Relaxed structures from a DFT study of MoOCl4 adsorbed on Ir(111), with a quarter layer of O in fcc hollows (2×2)

They can include metastable forms and reference structures, such as a clean host or a free molecule. Learned potentials proposed many of the starting structures, and made any amorphous part.

A slab (Cl4Ir64MoO5), relaxed in r2SCAN+rVV10 with the first 32 atoms held:
74
Lattice="10.8437 0 0 -5.4218 9.3909 0 0 0 29" pbc="T T F"
Ir 0 1.565 5
Ir 2.711 1.565 5
Ir 5.422 1.565 5
Ir 8.133 1.565 5
Ir -1.355 3.913 5
Ir 1.355 3.913 5
Ir 4.066 3.913 5
Ir 6.777 3.913 5
Ir -2.711 6.261 5
Ir 0 6.261 5
Ir 2.711 6.261 5
Ir 5.422 6.261 5
Ir -4.066 8.608 5
Ir -1.355 8.608 5
Ir 1.355 8.608 5
Ir 4.066 8.608 5
Ir 1.355 0.783 7.213
Ir 4.066 0.783 7.213
Ir 6.777 0.783 7.213
Ir 9.488 0.783 7.213
Ir 0 3.13 7.213
Ir 2.711 3.13 7.213
Ir 5.422 3.13 7.213
Ir 8.133 3.13 7.213
Ir -1.355 5.478 7.213
Ir 1.355 5.478 7.213
Ir 4.066 5.478 7.213
Ir 6.777 5.478 7.213
Ir -2.711 7.826 7.213
Ir 0 7.826 7.213
Ir 2.711 7.826 7.213
Ir 5.422 7.826 7.213
Ir 4.075 2.344 9.377
Ir 6.784 2.341 9.394
Ir -1.355 2.361 9.409
Ir 1.354 2.354 9.395
Ir -2.693 4.689 9.4
Ir 0.002 4.694 9.388
Ir 2.721 4.691 9.369
Ir 5.428 4.686 9.376
Ir -4.061 7.042 9.368
Ir -1.352 7.038 9.401
Ir 1.352 7.046 9.387
Ir 4.067 7.043 9.389
Ir -5.418 9.389 9.36
Ir -2.705 9.387 9.39
Ir -0.004 9.375 9.438
Ir 2.692 9.38 9.41
Ir 4.067 3.911 11.549
Ir -4.097 8.61 11.537
Ir 0.052 1.569 11.627
Ir 2.636 1.606 11.629
Ir 5.514 1.625 11.632
Ir 8.083 1.587 11.634
Ir 1.383 3.792 11.582
Ir 6.782 3.846 11.634
Ir -2.715 6.255 11.59
Ir -0.096 6.297 11.584
Ir 2.842 6.287 11.569
Ir 5.376 6.289 11.637
Ir 4.076 8.553 11.629
Ir -1.323 3.918 11.665
Ir -1.409 8.535 11.707
Ir 1.359 8.564 11.675
O 9.493 0.777 12.847
O 4.073 0.881 12.787
O 1.35 5.493 12.765
O 6.744 5.46 12.849
O 1.17 7.985 13.716
Cl -1.779 7.68 13.93
Cl -1.03 4.329 14.044
Mo 0.441 6.506 14.295
Cl 2.232 5.488 15.344
Cl -0.386 6.789 16.418

A slab (Cl4Ir64MoO5), relaxed in r2SCAN+rVV10 with the first 32 atoms held:
74
Lattice="10.8437 0 0 -5.4218 9.3909 0 0 0 29" pbc="T T F"
Ir 0 1.565 5
Ir 2.711 1.565 5
Ir 5.422 1.565 5
Ir 8.133 1.565 5
Ir -1.355 3.913 5
Ir 1.355 3.913 5
Ir 4.066 3.913 5
Ir 6.777 3.913 5
Ir -2.711 6.261 5
Ir 0 6.261 5
Ir 2.711 6.261 5
Ir 5.422 6.261 5
Ir -4.066 8.608 5
Ir -1.355 8.608 5
Ir 1.355 8.608 5
Ir 4.066 8.608 5
Ir 1.355 0.783 7.213
Ir 4.066 0.783 7.213
Ir 6.777 0.783 7.213
Ir 9.488 0.783 7.213
Ir 0 3.13 7.213
Ir 2.711 3.13 7.213
Ir 5.422 3.13 7.213
Ir 8.133 3.13 7.213
Ir -1.355 5.478 7.213
Ir 1.355 5.478 7.213
Ir 4.066 5.478 7.213
Ir 6.777 5.478 7.213
Ir -2.711 7.826 7.213
Ir 0 7.826 7.213
Ir 2.711 7.826 7.213
Ir 5.422 7.826 7.213
Ir 4.076 2.35 9.377
Ir 6.787 2.348 9.395
Ir -1.355 2.367 9.407
Ir 1.357 2.356 9.397
Ir -2.696 4.707 9.448
Ir -0.004 4.696 9.391
Ir 2.72 4.69 9.369
Ir 5.431 4.69 9.377
Ir -4.059 7.04 9.39
Ir -1.349 7.043 9.4
Ir 1.358 7.043 9.383
Ir 4.065 7.044 9.392
Ir -5.418 9.39 9.36
Ir -2.71 9.39 9.366
Ir 0.009 9.38 9.396
Ir 2.697 9.383 9.409
Ir 4.069 3.914 11.55
Ir -4.084 8.632 11.537
Ir 0.056 1.581 11.624
Ir 2.66 1.596 11.638
Ir 5.485 1.596 11.634
Ir 8.082 1.59 11.634
Ir 1.391 3.8 11.584
Ir 6.77 3.807 11.634
Ir -0.076 6.314 11.582
Ir 2.833 6.293 11.576
Ir 5.354 6.303 11.632
Ir -1.354 8.62 11.583
Ir 4.086 8.559 11.632
Ir -1.32 3.925 11.659
Ir -2.663 6.334 11.707
Ir 1.366 8.575 11.676
O 4.069 0.83 12.846
O 9.496 0.784 12.845
O 6.708 5.432 12.797
O 1.357 5.512 12.782
O 1.058 7.991 13.712
Cl -2.058 7.207 13.892
Cl -0.957 4.184 14.036
Mo 0.347 6.509 14.296
Cl 2.055 5.465 15.435
Cl -0.462 7.053 16.376

A slab (Cl4Ir64MoO5), relaxed in r2SCAN+rVV10 with the first 32 atoms held:
74
Lattice="10.8437 0 0 -5.4218 9.3909 0 0 0 29" pbc="T T F"
Ir 0 1.565 5
Ir 2.711 1.565 5
Ir 5.422 1.565 5
Ir 8.133 1.565 5
Ir -1.355 3.913 5
Ir 1.355 3.913 5
Ir 4.066 3.913 5
Ir 6.777 3.913 5
Ir -2.711 6.261 5
Ir 0 6.261 5
Ir 2.711 6.261 5
Ir 5.422 6.261 5
Ir -4.066 8.608 5
Ir -1.355 8.608 5
Ir 1.355 8.608 5
Ir 4.066 8.608 5
Ir 1.355 0.783 7.213
Ir 4.066 0.783 7.213
Ir 6.777 0.783 7.213
Ir 9.488 0.783 7.213
Ir 0 3.13 7.213
Ir 2.711 3.13 7.213
Ir 5.422 3.13 7.213
Ir 8.133 3.13 7.213
Ir -1.355 5.478 7.213
Ir 1.355 5.478 7.213
Ir 4.066 5.478 7.213
Ir 6.777 5.478 7.213
Ir -2.711 7.826 7.213
Ir 0 7.826 7.213
Ir 2.711 7.826 7.213
Ir 5.422 7.826 7.213
Ir -1.352 2.361 9.401
Ir 1.354 2.35 9.392
Ir 4.066 2.353 9.376
Ir 6.781 2.357 9.397
Ir -2.697 4.694 9.396
Ir 2.711 4.69 9.374
Ir 5.422 4.692 9.375
Ir -4.062 7.043 9.38
Ir -1.361 7.039 9.424
Ir 1.352 7.04 9.399
Ir 4.076 7.038 9.4
Ir -5.414 9.389 9.374
Ir -2.707 9.385 9.383
Ir 0.009 9.386 9.367
Ir 2.71 9.389 9.367
Ir -0.006 4.71 9.453
Ir 1.368 8.627 11.545
Ir 0.055 1.586 11.627
Ir 2.653 1.595 11.634
Ir 5.466 1.59 11.634
Ir 8.067 1.58 11.622
Ir 1.37 3.801 11.629
Ir 6.742 3.806 11.587
Ir -1.378 3.916 11.623
Ir 4.07 3.917 11.557
Ir -2.653 6.328 11.64
Ir 2.796 6.309 11.63
Ir 5.332 6.304 11.588
Ir -4.083 8.607 11.566
Ir -1.377 8.622 11.594
Ir 4.059 8.557 11.63
Ir -0.064 6.351 11.737
O 9.482 0.784 12.834
O 1.437 5.429 12.774
O 6.789 5.484 12.834
O 4.063 0.822 12.857
Cl -1.618 3.938 13.981
Cl -0.615 7.034 13.98
O -3.655 7.747 14.322
Mo -2.994 6.219 14.464
Cl 6.181 4.986 15.474
Cl -1.997 6.27 16.532

A slab (Cl4Ir64MoO5), relaxed in r2SCAN+rVV10 with the first 32 atoms held:
74
Lattice="10.8437 0 0 -5.4218 9.3909 0 0 0 29" pbc="T T F"
Ir 0 1.565 5
Ir 2.711 1.565 5
Ir 5.422 1.565 5
Ir 8.133 1.565 5
Ir -1.355 3.913 5
Ir 1.355 3.913 5
Ir 4.066 3.913 5
Ir 6.777 3.913 5
Ir -2.711 6.261 5
Ir 0 6.261 5
Ir 2.711 6.261 5
Ir 5.422 6.261 5
Ir -4.066 8.608 5
Ir -1.355 8.608 5
Ir 1.355 8.608 5
Ir 4.066 8.608 5
Ir 1.355 0.783 7.213
Ir 4.066 0.783 7.213
Ir 6.777 0.783 7.213
Ir 9.488 0.783 7.213
Ir 0 3.13 7.213
Ir 2.711 3.13 7.213
Ir 5.422 3.13 7.213
Ir 8.133 3.13 7.213
Ir -1.355 5.478 7.213
Ir 1.355 5.478 7.213
Ir 4.066 5.478 7.213
Ir 6.777 5.478 7.213
Ir -2.711 7.826 7.213
Ir 0 7.826 7.213
Ir 2.711 7.826 7.213
Ir 5.422 7.826 7.213
Ir 6.782 2.345 9.397
Ir -1.355 2.359 9.405
Ir 1.358 2.353 9.409
Ir 4.073 2.354 9.407
Ir -2.7 4.688 9.395
Ir -0.001 4.683 9.377
Ir 2.73 4.685 9.391
Ir 5.42 4.687 9.407
Ir -4.06 7.042 9.374
Ir -1.343 7.036 9.402
Ir 4.063 7.038 9.409
Ir 1.366 7.051 9.377
Ir -5.418 9.389 9.369
Ir -2.707 9.386 9.374
Ir 0.012 9.386 9.395
Ir 2.702 9.385 9.404
Ir -0.058 6.295 11.543
Ir 0.044 1.565 11.625
Ir 2.648 1.58 11.63
Ir 5.485 1.591 11.627
Ir 8.083 1.594 11.63
Ir 6.787 3.846 11.627
Ir -1.33 3.93 11.64
Ir 1.356 3.856 11.562
Ir 4.059 3.917 11.629
Ir -2.684 6.309 11.618
Ir 2.76 6.289 11.561
Ir 5.378 6.308 11.63
Ir -4.069 8.61 11.557
Ir -1.384 8.561 11.618
Ir 1.353 8.578 11.64
Ir 4.088 8.571 11.625
O 4.067 0.787 12.831
O 6.774 5.476 12.831
O 9.48 0.787 12.862
O 1.292 5.514 12.998
Cl 3.993 3.957 13.927
Cl -1.141 4.129 14.064
Cl 1.276 8.315 14.064
Mo 0.195 6.147 14.481
Cl -1.738 7.264 15.011
O 0.995 5.687 15.855

A slab (Cl4Ir64MoO5), relaxed in r2SCAN+rVV10 with the first 32 atoms held:
74
Lattice="10.8437 0 0 -5.4218 9.3909 0 0 0 29" pbc="T T F"
Ir 0 1.565 5
Ir 2.711 1.565 5
Ir 5.422 1.565 5
Ir 8.133 1.565 5
Ir -1.355 3.913 5
Ir 1.355 3.913 5
Ir 4.066 3.913 5
Ir 6.777 3.913 5
Ir -2.711 6.261 5
Ir 0 6.261 5
Ir 2.711 6.261 5
Ir 5.422 6.261 5
Ir -4.066 8.608 5
Ir -1.355 8.608 5
Ir 1.355 8.608 5
Ir 4.066 8.608 5
Ir 1.355 0.783 7.213
Ir 4.066 0.783 7.213
Ir 6.777 0.783 7.213
Ir 9.488 0.783 7.213
Ir 0 3.13 7.213
Ir 2.711 3.13 7.213
Ir 5.422 3.13 7.213
Ir 8.133 3.13 7.213
Ir -1.355 5.478 7.213
Ir 1.355 5.478 7.213
Ir 4.066 5.478 7.213
Ir 6.777 5.478 7.213
Ir -2.711 7.826 7.213
Ir 0 7.826 7.213
Ir 2.711 7.826 7.213
Ir 5.422 7.826 7.213
Ir 2.71 0.002 9.369
Ir 1.363 2.34 9.415
Ir 6.781 2.344 9.392
Ir -1.35 2.369 9.412
Ir 4.068 2.36 9.397
Ir 0.016 4.681 9.408
Ir 2.728 4.689 9.441
Ir 5.418 4.693 9.391
Ir 8.135 4.687 9.371
Ir -4.04 7.03 9.397
Ir -1.36 7.043 9.405
Ir 1.347 7.03 9.422
Ir 4.069 7.044 9.41
Ir -5.416 9.39 9.362
Ir 0.006 9.387 9.367
Ir 2.713 9.385 9.373
Ir 1.354 8.601 11.549
Ir 0.026 1.546 11.599
Ir 2.683 1.542 11.608
Ir 5.48 1.565 11.624
Ir 8.085 1.582 11.637
Ir 6.785 3.81 11.616
Ir -1.342 3.903 11.576
Ir 1.355 3.865 11.611
Ir 4.08 3.909 11.617
Ir -2.719 6.343 11.636
Ir 0.015 6.287 11.564
Ir 2.708 6.302 11.616
Ir 5.356 6.326 11.614
Ir -4.077 8.619 11.563
Ir -1.359 8.606 11.599
Ir 4.081 8.589 11.61
O 6.709 5.42 12.8
O 4.093 0.797 12.881
O 9.471 0.781 12.883
Cl -1.233 5.48 13.51
O 4.232 3.884 13.667
O 2.55 6.345 13.688
Cl 1.358 3.671 13.998
Mo 3.382 5.102 14.606
Cl 5.113 6.359 15.368
Cl 2.7 4.586 16.709

A slab (Cl4Ir64MoO5), relaxed in rev-vdW-DF2 with the first 32 atoms held:
74
Lattice="10.9141 0 0 -5.4571 9.4519 0 0 0 29.1885" pbc="T T F"
Ir 0 1.575 5.033
Ir 2.729 1.575 5.033
Ir 5.457 1.575 5.033
Ir 8.186 1.575 5.033
Ir -1.364 3.938 5.033
Ir 1.364 3.938 5.033
Ir 4.092 3.938 5.033
Ir 6.821 3.938 5.033
Ir -2.729 6.302 5.033
Ir 0 6.302 5.033
Ir 2.729 6.302 5.033
Ir 5.457 6.302 5.033
Ir -4.092 8.664 5.033
Ir -1.364 8.664 5.033
Ir 1.364 8.664 5.033
Ir 4.092 8.664 5.033
Ir 1.364 0.788 7.26
Ir 4.092 0.788 7.26
Ir 6.821 0.788 7.26
Ir 9.55 0.788 7.26
Ir 0 3.15 7.26
Ir 2.729 3.15 7.26
Ir 5.457 3.15 7.26
Ir 8.186 3.15 7.26
Ir -1.364 5.514 7.26
Ir 1.364 5.514 7.26
Ir 4.092 5.514 7.26
Ir 6.821 5.514 7.26
Ir -2.729 7.877 7.26
Ir 0 7.877 7.26
Ir 2.729 7.877 7.26
Ir 5.457 7.877 7.26
Ir 0.001 -0.001 9.422
Ir 4.101 2.359 9.438
Ir 0.001 4.724 9.448
Ir 2.737 4.722 9.429
Ir 5.463 4.718 9.438
Ir -4.089 7.088 9.432
Ir 1.361 7.093 9.447
Ir -1.365 2.378 9.471
Ir 1.362 2.369 9.464
Ir 6.827 2.356 9.461
Ir -2.713 4.721 9.464
Ir -1.361 7.084 9.466
Ir 4.093 7.09 9.457
Ir -2.723 9.448 9.451
Ir -0.006 9.436 9.497
Ir 2.708 9.441 9.472
Ir 4.093 3.936 11.622
Ir 2.848 6.319 11.637
Ir -4.124 8.668 11.611
Ir 0.049 1.579 11.701
Ir 2.658 1.616 11.706
Ir 5.541 1.631 11.706
Ir 8.137 1.595 11.707
Ir 1.393 3.832 11.651
Ir -1.333 3.946 11.739
Ir 6.824 3.873 11.706
Ir -2.733 6.299 11.667
Ir -0.084 6.335 11.654
Ir 5.41 6.327 11.711
Ir 4.101 8.613 11.701
Ir -1.414 8.602 11.768
Ir 1.367 8.62 11.758
O 9.552 0.784 12.94
O 4.098 0.888 12.887
O 1.36 5.533 12.88
O 6.784 5.494 12.937
O 1.163 8.043 13.785
Cl -1.806 7.703 13.997
Cl -1.035 4.379 14.134
Mo 0.424 6.556 14.392
Cl 2.199 5.552 15.492
Cl -0.422 6.901 16.51

A slab (Cl4Ir64MoO5), relaxed in vdW-DF2 with the first 32 atoms held:
74
Lattice="11.2731 0 0 -5.6365 9.7628 0 0 0 30.1484" pbc="T T F"
Ir 0 1.627 5.198
Ir 2.818 1.627 5.198
Ir 5.637 1.627 5.198
Ir 8.455 1.627 5.198
Ir -1.409 4.068 5.198
Ir 1.409 4.068 5.198
Ir 4.227 4.068 5.198
Ir 7.045 4.068 5.198
Ir -2.818 6.509 5.198
Ir 0 6.509 5.198
Ir 2.818 6.509 5.198
Ir 5.637 6.509 5.198
Ir -4.227 8.949 5.198
Ir -1.409 8.949 5.198
Ir 1.409 8.949 5.198
Ir 4.227 8.949 5.198
Ir 1.409 0.814 7.499
Ir 4.227 0.814 7.499
Ir 7.045 0.814 7.499
Ir 9.864 0.814 7.499
Ir 0 3.254 7.499
Ir 2.818 3.254 7.499
Ir 5.637 3.254 7.499
Ir 8.455 3.254 7.499
Ir -1.409 5.695 7.499
Ir 1.409 5.695 7.499
Ir 4.227 5.695 7.499
Ir 7.045 5.695 7.499
Ir -2.818 8.136 7.499
Ir 0 8.136 7.499
Ir 2.818 8.136 7.499
Ir 5.637 8.136 7.499
Ir 4.231 2.438 9.738
Ir 2.823 4.879 9.735
Ir 5.638 4.875 9.741
Ir -4.218 7.323 9.731
Ir 1.404 7.326 9.743
Ir -5.628 9.761 9.726
Ir 2.812 9.761 9.742
Ir 1.406 2.447 9.762
Ir 7.048 2.441 9.761
Ir -1.409 2.451 9.772
Ir -2.8 4.875 9.757
Ir -0.002 4.885 9.766
Ir -1.398 7.314 9.791
Ir 4.227 7.32 9.763
Ir -0.009 9.75 9.778
Ir -2.803 9.752 9.774
Ir 4.217 4.074 11.998
Ir -2.799 6.528 12.043
Ir -4.257 8.944 11.995
Ir 1.418 8.936 12.007
Ir 0.089 1.65 12.098
Ir 2.71 1.686 12.107
Ir 5.742 1.696 12.099
Ir 8.347 1.674 12.101
Ir 1.431 3.918 12.066
Ir 7.033 3.963 12.109
Ir -1.393 4.06 12.083
Ir -0.117 6.568 12.103
Ir 2.944 6.564 12.06
Ir 5.542 6.564 12.124
Ir 4.221 8.844 12.113
Ir -1.46 8.82 12.245
O 9.859 0.809 13.241
O 4.224 0.911 13.218
O 1.382 5.688 13.243
O 7.012 5.681 13.263
Cl -1.281 4.29 14.531
Cl -1.614 8.027 14.66
O 1.425 7.813 15.043
Mo 0.49 6.399 15.073
Cl 2.016 4.803 15.909
Cl -0.542 6.39 17.17

A slab (Cl4Ir64MoO5), relaxed in rev-vdW-DF2 with the first 32 atoms held:
74
Lattice="10.9141 0 0 -5.4571 9.4519 0 0 0 29.1885" pbc="T T F"
Ir 0 1.575 5.033
Ir 2.729 1.575 5.033
Ir 5.457 1.575 5.033
Ir 8.186 1.575 5.033
Ir -1.364 3.938 5.033
Ir 1.364 3.938 5.033
Ir 4.092 3.938 5.033
Ir 6.821 3.938 5.033
Ir -2.729 6.302 5.033
Ir 0 6.302 5.033
Ir 2.729 6.302 5.033
Ir 5.457 6.302 5.033
Ir -4.092 8.664 5.033
Ir -1.364 8.664 5.033
Ir 1.364 8.664 5.033
Ir 4.092 8.664 5.033
Ir 1.364 0.788 7.26
Ir 4.092 0.788 7.26
Ir 6.821 0.788 7.26
Ir 9.55 0.788 7.26
Ir 0 3.15 7.26
Ir 2.729 3.15 7.26
Ir 5.457 3.15 7.26
Ir 8.186 3.15 7.26
Ir -1.364 5.514 7.26
Ir 1.364 5.514 7.26
Ir 4.092 5.514 7.26
Ir 6.821 5.514 7.26
Ir -2.729 7.877 7.26
Ir 0 7.877 7.26
Ir 2.729 7.877 7.26
Ir 5.457 7.877 7.26
Ir 0.003 0.001 9.425
Ir 2.727 0.003 9.432
Ir -2.725 4.719 9.434
Ir 5.451 4.723 9.449
Ir 0.005 9.449 9.43
Ir 2.729 9.448 9.436
Ir -1.361 2.385 9.473
Ir 1.37 2.355 9.479
Ir 4.094 2.373 9.455
Ir 6.824 2.36 9.458
Ir 0.015 4.713 9.471
Ir 2.744 4.72 9.499
Ir -4.07 7.078 9.452
Ir -1.371 7.089 9.47
Ir 1.354 7.074 9.482
Ir 4.095 7.091 9.472
Ir -1.353 3.928 11.65
Ir 0.018 6.329 11.643
Ir -4.104 8.675 11.636
Ir 1.364 8.654 11.624
Ir 0.023 1.556 11.672
Ir 2.702 1.551 11.679
Ir 5.513 1.576 11.696
Ir 8.138 1.593 11.71
Ir 6.825 3.849 11.692
Ir 1.365 3.893 11.686
Ir 4.1 3.935 11.687
Ir 2.729 6.337 11.69
Ir -2.748 6.38 11.7
Ir 5.405 6.358 11.677
Ir 4.107 8.644 11.683
Ir -1.369 8.66 11.674
O 6.748 5.46 12.908
O 4.119 0.801 12.968
O 9.531 0.785 12.969
Cl -1.225 5.497 13.6
O 4.234 3.938 13.759
O 2.645 6.339 13.797
Cl 1.362 3.69 14.082
Mo 3.393 5.095 14.79
Cl 5.137 6.272 15.652
Cl 2.585 4.528 16.854

A slab (Cl4Ir64MoO5), relaxed in vdW-DF2 with the first 32 atoms held:
74
Lattice="11.2731 0 0 -5.6365 9.7628 0 0 0 30.1484" pbc="T T F"
Ir 0 1.627 5.198
Ir 2.818 1.627 5.198
Ir 5.637 1.627 5.198
Ir 8.455 1.627 5.198
Ir -1.409 4.068 5.198
Ir 1.409 4.068 5.198
Ir 4.227 4.068 5.198
Ir 7.045 4.068 5.198
Ir -2.818 6.509 5.198
Ir 0 6.509 5.198
Ir 2.818 6.509 5.198
Ir 5.637 6.509 5.198
Ir -4.227 8.949 5.198
Ir -1.409 8.949 5.198
Ir 1.409 8.949 5.198
Ir 4.227 8.949 5.198
Ir 1.409 0.814 7.499
Ir 4.227 0.814 7.499
Ir 7.045 0.814 7.499
Ir 9.864 0.814 7.499
Ir 0 3.254 7.499
Ir 2.818 3.254 7.499
Ir 5.637 3.254 7.499
Ir 8.455 3.254 7.499
Ir -1.409 5.695 7.499
Ir 1.409 5.695 7.499
Ir 4.227 5.695 7.499
Ir 7.045 5.695 7.499
Ir -2.818 8.136 7.499
Ir 0 8.136 7.499
Ir 2.818 8.136 7.499
Ir 5.637 8.136 7.499
Ir 0.006 0.001 9.724
Ir 2.815 0.006 9.73
Ir 5.642 -0.001 9.728
Ir 8.457 4.871 9.737
Ir 2.82 9.76 9.733
Ir 1.413 2.433 9.786
Ir 7.046 2.437 9.767
Ir -1.407 2.465 9.777
Ir 4.227 2.451 9.761
Ir 0.015 4.864 9.776
Ir 2.837 4.869 9.804
Ir 5.631 4.878 9.756
Ir -4.195 7.301 9.773
Ir -1.419 7.328 9.769
Ir 1.387 7.302 9.787
Ir 4.228 7.328 9.774
Ir -1.402 4.046 12.01
Ir 0.027 6.544 12.017
Ir 1.409 8.932 11.999
Ir -4.237 8.958 12.009
Ir 0.064 1.616 12.073
Ir 2.743 1.615 12.081
Ir 5.724 1.639 12.11
Ir 8.366 1.649 12.122
Ir 7.051 3.912 12.09
Ir 1.399 4.016 12.074
Ir 4.227 4.069 12.061
Ir -2.781 6.634 12.097
Ir 2.809 6.558 12.064
Ir 5.519 6.613 12.071
Ir -1.403 8.921 12.067
Ir 4.237 8.897 12.085
O 6.972 5.642 13.171
O 4.248 0.834 13.311
O 9.842 0.818 13.315
Cl -1.289 5.772 14.111
O 4.336 4.123 14.212
O 2.795 6.519 14.331
Cl 1.384 3.841 14.572
Mo 3.533 5.259 15.326
Cl 5.36 6.397 16.179
Cl 2.704 4.655 17.418
